Relaxed point defects in Bi2O2Te (I4/mmm)

Each is one defect in a periodic cell, named by the atoms that it adds and removes. Nearby atoms may have rearranged, and its site needn't be the most stable one. Unless it was free, the lattice is the bulk crystal's, which may come from another functional.

One O vacancy (Bi24O23Te12), relaxed in r2SCAN:
59
Lattice="-7.9773 7.9773 0 -1.9943 -9.9716 6.3951 1.9943 9.9716 6.3951" pbc="T T T"
Te -3.973 3.981 0.021
Te -0.005 0.007 0.105
Bi -1.963 1.992 1.946
Bi -5.972 6.015 1.969
O -2.044 -0.05 3.198
O -3.994 1.997 3.203
O -5.992 3.98 3.198
O -2.04 4.035 3.198
O -7.975 5.978 3.192
O -3.989 5.983 3.198
O -5.937 7.931 3.198
O -3.984 9.969 3.203
Bi -3.987 -3.963 4.418
Bi -7.953 0.003 4.39
Bi -3.95 0.013 4.438
Bi -0.002 0.032 4.449
Bi -7.956 4.03 4.407
Bi -3.957 3.999 4.426
Bi 0.002 3.957 4.449
Bi -0.022 7.936 4.407
Bi -4.02 7.966 4.426
Bi -4.028 11.953 4.438
Te -1.988 -1.964 6.317
Te -1.988 1.989 6.29
Te -5.99 9.977 6.29
Te -5.989 13.93 6.317
Te -5.998 -1.986 6.416
Te -5.991 5.998 6.374
Te -1.986 5.968 6.374
Te -1.989 -5.99 6.5
Te -6.013 1.988 6.473
Te -1.964 9.978 6.473
Bi -8.009 0.002 8.342
Bi -3.999 -4.02 8.364
Bi -4.03 -0.022 8.383
Bi -7.99 3.95 8.352
Bi -4.014 3.987 8.372
Bi 0.003 4.013 8.4
Bi -7.981 7.953 8.4
Bi -3.963 7.979 8.372
Bi 0.013 8.016 8.352
Bi -3.947 11.987 8.383
O -1.997 -3.984 9.587
O -3.98 -1.986 9.593
O -1.988 0.006 9.593
O -7.927 2.044 9.593
O -3.969 1.994 9.585
O 0 1.994 9.593
O -5.957 4.015 9.593
O -1.985 3.979 9.593
O -7.978 6.003 9.6
O -3.989 5.983 9.593
O 0.001 5.963 9.6
O -5.992 7.987 9.593
O -2.02 7.951 9.593
O -4.009 9.972 9.585
O -5.989 11.96 9.593
Bi -2.019 1.991 10.785
Bi -5.985 5.957 10.813
